Relaxed surfaces of IrPS (P213)

Miller indices refer to the conventional cell with roughly a = 5.7 Å. A slab's termination, or an adsorbate's site, needn't be the most stable one. Unless it was free, the lattice is the bulk crystal's, which may come from another functional.

A (210) slab (20 Ir, 20 P and 20 S atoms), relaxed in r2SCAN+rVV10:
60
Lattice="5.6541 0 0 0 12.6429 0 0 0 28.6346" pbc="T T F"
S 0.611 12.455 7.178
Ir 2.765 12.594 8.209
S 5.059 3.003 8.853
P 5.012 12.377 8.868
P 3.526 9.235 9.011
Ir 2.844 3.633 9.412
Ir 5.569 10.17 9.378
P 0.772 4.485 9.614
S 0.628 7.881 9.631
S 2.212 10.89 9.554
P 2.192 1.498 9.699
Ir 0.045 1.223 10.527
Ir 2.805 7.697 10.585
P 5.019 7.31 11.284
S 3.466 0.973 11.389
P 3.451 4.208 11.503
S 5.034 10.542 11.504
Ir 5.608 5.075 11.723
Ir 2.8 11.361 11.841
S 2.179 5.894 12.051
P 0.637 12.241 12.077
S 0.612 2.812 12.237
P 2.186 9.13 12.21
Ir 0.03 8.794 13.02
Ir 2.85 2.575 13.072
P 5.013 2.248 13.905
S 3.451 8.567 13.885
S 5.022 5.485 14.024
P 3.451 11.798 14.05
Ir 5.612 0.017 14.277
Ir 2.785 6.304 14.358
S 2.195 0.836 14.611
P 0.624 7.166 14.585
P 2.186 4.074 14.73
S 0.624 10.397 14.749
Ir 0.023 3.746 15.563
Ir 2.858 10.17 15.615
S 3.439 3.509 16.398
P 5.013 9.834 16.425
S 5.006 0.427 16.584
P 3.464 6.724 16.557
Ir 5.627 7.603 16.794
Ir 2.781 1.246 16.911
P 0.624 2.113 17.132
S 2.207 8.422 17.131
S 0.639 5.348 17.246
P 2.192 11.655 17.351
Ir 2.872 5.099 18.107
Ir 5.632 11.267 18.05
P 5.019 4.823 18.935
P 3.599 1.836 19.021
S 3.455 11.083 19.003
S 5.039 8.075 19.08
Ir 0.017 2.688 19.223
Ir 2.742 8.794 19.257
P 0.699 9.729 19.624
S 2.232 3.319 19.782
P 2.185 6.587 19.767
Ir 5.592 6.37 20.426
S 3.438 6.509 21.456
